Relaxed crystal structures

P (P-1), relaxed in r2SCAN+rVV10:
{"group": "P-1", "cell": {"a": 5.477, "b": 10.784, "c": 10.941, "alpha": 94.11, "beta": 99.38, "gamma": 100.78}, "sites": [["P", "2i", 0.0028, 0.144, 0.3087], ["P", "2i", 0.0779, 0.3718, 0.6331], ["P", "2i", 0.0758, -0.0019, 0.1764], ["P", "2i", 0.1751, 0.0556, 0.6911], ["P", "2i", 0.2004, 0.507, 0.362], ["P", "2i", 0.2181, 0.6229, 0.9385], ["P", "2i", 0.2331, 0.0088, 0.3751], ["P", "2i", 0.2347, 0.6793, 0.266], ["P", "2i", 0.3089, 0.6942, 0.47], ["P", "2i", 0.3786, 0.3225, 0.9803], ["P", "2i", 0.4084, 0.8228, 0.9628], ["P", "2i", 0.4937, 0.6901, 0.8215]]}

PCl3 (Pnma), relaxed in r2SCAN+rVV10:
{"group": "Pnma", "cell": {"a": 7.613, "b": 9.353, "c": 6.102}, "sites": [["P", "4c", 0.0341, 0.25, 0.0258], ["Cl", "4c", 0.0915, 0.25, 0.6951], ["Cl", "8d", 0.1883, 0.0824, 0.1318]]}

GaP4N7 (C2/c), relaxed in r2SCAN+rVV10:
{"group": "C2/c", "cell": {"a": 12.425, "b": 8.797, "c": 5.119, "beta": 99.99}, "sites": [["Ga", "4e", 0, 0.8085, 0.25], ["P", "8f", 0.1811, 0.0775, 0.3131], ["P", "8f", 0.1238, 0.4108, 0.2953], ["N", "4e", 0, 0.4453, 0.25], ["N", "8f", 0.1321, 0.0347, 0.5744], ["N", "8f", 0.1633, 0.2491, 0.2287], ["N", "8f", 0.1809, 0.4606, 0.608]]}

CuP3O8 (P-1), relaxed in r2SCAN+rVV10:
{"group": "P-1", "cell": {"a": 7.872, "b": 6.956, "c": 7.182, "alpha": 78.43, "beta": 106.64, "gamma": 60.13}, "sites": [["Cu", "2i", 0.3226, 0.0927, 0.2887], ["P", "2i", 0.8631, 0.8385, 0.2303], ["P", "2i", 0.8141, 0.4618, 0.326], ["P", "2i", 0.5771, 0.2591, 0.3262], ["O", "2i", 0.1427, 0.1064, 0.9777], ["O", "2i", 0.5994, 0.4777, 0.2415], ["O", "2i", 0.9864, 0.321, 0.2699], ["O", "2i", 0.7812, 0.0497, 0.3033], ["O", "2i", 0.3656, 0.3299, 0.1653], ["O", "2i", 0.7197, 0.7408, 0.2564], ["O", "2i", 0.362, 0.8015, 0.4438], ["O", "2i", 0.1024, 0.6292, 0.4207]]}

AgP3O8 (P-1), relaxed in r2SCAN+rVV10:
{"group": "P-1", "cell": {"a": 7.938, "b": 6.641, "c": 8.287, "alpha": 76.19, "beta": 112.23, "gamma": 60.6}, "sites": [["Ag", "2i", 0.0546, 0.2363, 0.0712], ["P", "2i", 0.7474, 0.9149, 0.2503], ["P", "2i", 0.7815, 0.4313, 0.3463], ["P", "2i", 0.4983, 0.2803, 0.3756], ["O", "2i", 0.2807, 0.0311, 0.9428], ["O", "2i", 0.5717, 0.4706, 0.3451], ["O", "2i", 0.7987, 0.3985, 0.1846], ["O", "2i", 0.5473, 0.1636, 0.2318], ["O", "2i", 0.2375, 0.4726, 0.2688], ["O", "2i", 0.7503, 0.6798, 0.3577], ["O", "2i", 0.3322, 0.9436, 0.4095], ["O", "2i", -0.0094, 0.8206, 0.4282]]}

LiCuP6O16 (P1), relaxed in r2SCAN+rVV10:
{"group": "P1", "cell": {"a": 7.633, "b": 6.726, "c": 7.602, "alpha": 78.2, "beta": 111.24, "gamma": 60.88}, "sites": [["Cu", "1a", 0.0792, 0.2288, 0.1097], ["Li", "1a", 0.8988, 0.7681, 0.8695], ["P", "1a", 0.7768, 0.8808, 0.2381], ["P", "1a", 0.2246, 0.1184, 0.7607], ["P", "1a", 0.776, 0.4318, 0.3331], ["P", "1a", 0.2203, 0.5705, 0.6682], ["P", "1a", 0.4944, 0.2672, 0.3553], ["P", "1a", 0.5064, 0.7279, 0.6476], ["O", "1a", 0.2368, 0.0884, 0.9609], ["O", "1a", 0.7663, 0.9048, 0.0397], ["O", "1a", 0.55, 0.4761, 0.3144], ["O", "1a", 0.452, 0.5198, 0.6959], ["O", "1a", 0.8242, 0.3716, 0.1748], ["O", "1a", 0.1625, 0.6342, 0.8207], ["O", "1a", 0.5826, 0.1362, 0.214], ["O", "1a", 0.4196, 0.8635, 0.7864], ["O", "1a", 0.2328, 0.4241, 0.2369], ["O", "1a", 0.7678, 0.5777, 0.7649], ["O", "1a", 0.7463, 0.678, 0.3425], ["O", "1a", 0.2543, 0.322, 0.6595], ["O", "1a", 0.3414, 0.9131, 0.4197], ["O", "1a", 0.6592, 0.0761, 0.582], ["O", "1a", 0.0221, 0.7873, 0.4271], ["O", "1a", 0.9808, 0.2104, 0.5719]]}

SnP4O11 (C2/m), relaxed in r2SCAN+rVV10:
{"group": "C2/m", "cell": {"a": 10.947, "b": 17.033, "c": 4.853, "beta": 87.16}, "sites": [["Sn", "4g", 0, 0.1639, 0], ["P", "8j", 0.2959, 0.0853, 0.3031], ["P", "8j", 0.3336, 0.1795, 0.7909], ["O", "8j", 0.1632, 0.0898, 0.3178], ["O", "8j", 0.2028, 0.2003, 0.7862], ["O", "8j", 0.4327, 0.2381, 0.7494], ["O", "8j", 0.3659, 0.1313, 0.0655], ["O", "8j", 0.3634, 0.1093, 0.5687], ["O", "4i", 0.3524, 0, 0.2507]]}

NaAgP6O16 (P1), relaxed in r2SCAN+rVV10:
{"group": "P1", "cell": {"a": 7.717, "b": 6.756, "c": 8.164, "alpha": 78.03, "beta": 114.17, "gamma": 62.4}, "sites": [["Ag", "1a", 0.0632, 0.2076, 0.0801], ["Na", "1a", 0.9311, 0.7653, 0.9142], ["P", "1a", 0.7667, 0.8898, 0.2586], ["P", "1a", 0.2445, 0.1065, 0.7397], ["P", "1a", 0.7698, 0.4383, 0.3257], ["P", "1a", 0.2318, 0.5647, 0.6763], ["P", "1a", 0.4956, 0.2688, 0.3669], ["P", "1a", 0.5129, 0.7219, 0.6347], ["O", "1a", 0.2631, 0.05, 0.9307], ["O", "1a", 0.7529, 0.9337, 0.0701], ["O", "1a", 0.5564, 0.4697, 0.322], ["O", "1a", 0.4555, 0.5239, 0.6945], ["O", "1a", 0.7831, 0.4109, 0.1585], ["O", "1a", 0.2019, 0.6024, 0.8342], ["O", "1a", 0.5688, 0.1293, 0.2386], ["O", "1a", 0.4458, 0.8741, 0.7563], ["O", "1a", 0.2314, 0.4308, 0.2486], ["O", "1a", 0.7772, 0.5626, 0.7483], ["O", "1a", 0.7497, 0.6726, 0.3498], ["O", "1a", 0.2586, 0.3273, 0.6547], ["O", "1a", 0.3436, 0.8973, 0.412], ["O", "1a", 0.6637, 0.0835, 0.588], ["O", "1a", 1.0143, 0.7972, 0.4486], ["O", "1a", -0.0009, 0.1982, 0.5483]]}

CdSnP8O22 (P-1), relaxed in r2SCAN:
{"group": "P-1", "cell": {"a": 9.723, "b": 9.513, "c": 10.607, "alpha": 71.59, "beta": 73.96, "gamma": 91.41}, "sites": [["Sn", "2i", 0.2169, 0.2725, 0.4754], ["Cd", "2i", 0.2489, 0.7671, -0.0047], ["P", "2i", 0.0771, 0.9351, 0.7451], ["P", "2i", 0.0709, 0.4182, 0.7512], ["P", "2i", 0.1414, 0.7282, 0.5804], ["P", "2i", 0.2305, 0.08, 0.1088], ["P", "2i", 0.2641, 0.3998, 0.9279], ["P", "2i", 0.4358, 0.0588, 0.2796], ["P", "2i", 0.4346, 0.6086, 0.2204], ["P", "2i", 0.448, 0.7381, 0.4386], ["O", "2i", 0.0797, 0.6512, 0.1992], ["O", "2i", 0.1654, 0.0828, 0.6852], ["O", "2i", 0.0891, 0.8204, 0.8717], ["O", "2i", 0.1282, 0.3682, 0.8861], ["O", "2i", 0.075, 0.5976, 0.7231], ["O", "2i", 0.091, 0.0379, 0.2364], ["O", "2i", 0.0947, 0.8679, 0.6199], ["O", "2i", 0.1054, 0.7203, 0.4586], ["O", "2i", 0.1806, 0.4025, 0.6298], ["O", "2i", 0.2288, 0.0162, 1.0005], ["O", "2i", 0.2538, 0.2573, 0.0595], ["O", "2i", 0.2719, 0.5351, 0.9629], ["O", "2i", 0.3116, 0.739, 0.5608], ["O", "2i", 0.3309, 0.0761, 0.4028], ["O", "2i", 0.3907, 0.3859, 0.8063], ["O", "2i", 0.353, 0.0317, 0.1744], ["O", "2i", 0.4334, 0.3091, 0.504], ["O", "2i", 0.3701, 0.4574, 0.2454], ["O", "2i", 0.4331, 0.8355, 0.8004], ["O", "2i", 0.4113, 0.7435, 0.1153], ["O", "2i", 0.3962, 0.6318, 0.3717], ["O", "2i", 0.4877, 0.8947, 0.3253]]}

InP4O11 (P-1), relaxed in r2SCAN+rVV10:
{"group": "P-1", "cell": {"a": 9.601, "b": 9.199, "c": 10.173, "alpha": 72.94, "beta": 76.08, "gamma": 93.15}, "sites": [["In", "2i", 0.2011, 0.2497, 0.4596], ["In", "2i", 0.2469, 0.7629, 1.0023], ["P", "2i", 0.0824, 0.943, 0.7698], ["P", "2i", 0.0502, 0.4349, 0.728], ["P", "2i", 0.1597, 0.7501, 0.5762], ["P", "2i", 0.2307, 0.0878, 0.1249], ["P", "2i", 0.2557, 0.4064, 0.9108], ["P", "2i", 0.4654, 0.053, 0.2966], ["P", "2i", 0.4352, 0.5879, 0.209], ["P", "2i", 0.4497, 0.7147, 0.4342], ["O", "2i", 0.1047, 0.6308, 0.2021], ["O", "2i", 0.1483, 0.1001, 0.7411], ["O", "2i", 0.0775, 0.8159, 0.9041], ["O", "2i", 0.1294, 0.3671, 0.8528], ["O", "2i", 0.0675, 0.6166, 0.7139], ["O", "2i", 0.0847, 0.0596, 0.241], ["O", "2i", 0.15, 0.8894, 0.6345], ["O", "2i", 0.1285, 0.7776, 0.439], ["O", "2i", 0.1309, 0.4243, 0.5906], ["O", "2i", 0.2385, -0.0082, 0.0308], ["O", "2i", 0.2461, 0.2655, 0.0451], ["O", "2i", 0.2516, 0.5488, 0.9475], ["O", "2i", 0.3234, 0.7153, 0.5675], ["O", "2i", 0.4005, 0.0771, 0.4326], ["O", "2i", 0.393, 0.3988, 0.797], ["O", "2i", 0.3506, 0.0752, 0.2004], ["O", "2i", 0.4239, 0.3395, 0.5228], ["O", "2i", 0.3807, 0.4352, 0.2121], ["O", "2i", 0.3941, 0.8593, 0.7993], ["O", "2i", 0.4215, 0.7296, 0.0942], ["O", "2i", 0.3766, 0.6152, 0.36], ["O", "2i", 0.4796, 0.8759, 0.3167]]}

Zn2P3N6 (I-43m), relaxed in r2SCAN:
{"group": "I-43m", "cell": {"a": 8.015}, "sites": [["Zn", "8c", 0.147, 0.147, 0.147], ["P", "12d", 0.25, 0.5, 0], ["N", "24g", 0.1375, 0.1375, 0.4014]]}

Zn8P12ON24 (P-43m), relaxed in r2SCAN:
{"group": "P-43m", "cell": {"a": 8.021}, "sites": [["Zn", "4e", 0.1475, 0.1475, 0.1475], ["Zn", "4e", 0.6484, 0.6484, 0.6484], ["P", "12h", 0.2501, 0.5, 0], ["N", "12i", 0.1378, 0.1378, 0.4017], ["N", "12i", 0.6375, 0.6375, 0.9017], ["O", "1b", 0.5, 0.5, 0.5]]}

Mg4Zn4P12ON24 (P-43m), relaxed in r2SCAN+rVV10:
{"group": "P-43m", "cell": {"a": 8.038}, "sites": [["Zn", "4e", 0.1484, 0.1484, 0.1484], ["Mg", "4e", 0.6474, 0.6474, 0.6474], ["P", "12h", 0.2506, 0.5, 0], ["N", "12i", 0.1388, 0.1388, 0.4027], ["N", "12i", 0.6377, 0.6377, 0.9033], ["O", "1b", 0.5, 0.5, 0.5]]}

Mg4Zn4P12ON24 (R3m), relaxed in r2SCAN+rVV10:
{"group": "R3m", "cell": {"a": 11.363, "c": 13.948}, "sites": [["Mg", "3a", 0, 0, 0.163], ["Zn", "9b", 0.9025, 0.0975, 0.9596], ["Zn", "3a", 0, 0, 0.6611], ["Mg", "9b", 0.9016, 0.0984, 0.4639], ["O", "3a", 0, 0, 0.5127], ["P", "18c", -0.0001, 0.2505, 0.2621], ["P", "18c", 0.3336, 0.4168, 0.4276], ["N", "9b", 0.9109, 0.0891, 0.239], ["N", "9b", 0.8205, 0.1795, 0.0534], ["N", "18c", 0.2734, 0.2682, 0.8767], ["N", "9b", 0.912, 0.088, 0.737], ["N", "9b", 0.8189, 0.1811, 0.5541], ["N", "18c", 0.2723, 0.269, 0.3772]]}

Mg4Zn4P12ON24 (Cm), relaxed in r2SCAN+rVV10:
{"group": "Cm", "cell": {"a": 11.412, "b": 11.364, "c": 8.051, "beta": 89.88}, "sites": [["Zn", "2a", 0.1484, 0, 0.1484], ["Zn", "2a", 0.853, 0, 0.1419], ["Zn", "4b", -0.0048, 0.1507, 0.8398], ["Mg", "2a", 0.6412, 0, 0.6287], ["Mg", "2a", 0.3511, 0, 0.6356], ["Mg", "4b", -0.0045, 0.6437, 0.3528], ["N", "2a", 0.4957, 0, 0.4955], ["P", "4b", 0.3706, 0.1245, -0.0076], ["P", "4b", 0.62, 0.1297, -0.0004], ["P", "4b", 0.1221, 0.1261, 0.4937], ["P", "4b", 0.8715, 0.1252, 0.4925], ["P", "4b", 0.2466, 0.2503, 0.2449], ["P", "4b", 0.2469, 0.2513, 0.7417], ["N", "2a", 0.1359, 0, 0.3986], ["N", "2a", 0.8586, 0, 0.3951], ["N", "4b", 0.2668, 0.1332, 0.1307], ["N", "4b", 0.7256, 0.131, 0.131], ["N", "4b", -0.0037, 0.1391, 0.589], ["N", "4b", 0.1276, 0.2759, 0.8517], ["N", "4b", 0.8628, 0.2699, 0.8562], ["O", "2a", 0.6353, 0, 0.9061], ["N", "2a", 0.3588, 0, 0.8968], ["N", "4b", 0.769, 0.1311, 0.6329], ["N", "4b", 0.2238, 0.1339, 0.6337], ["N", "4b", -0.0043, 0.6359, 0.0889], ["N", "4b", 0.6296, 0.2708, 0.3544], ["N", "4b", 0.3635, 0.272, 0.3536]]}
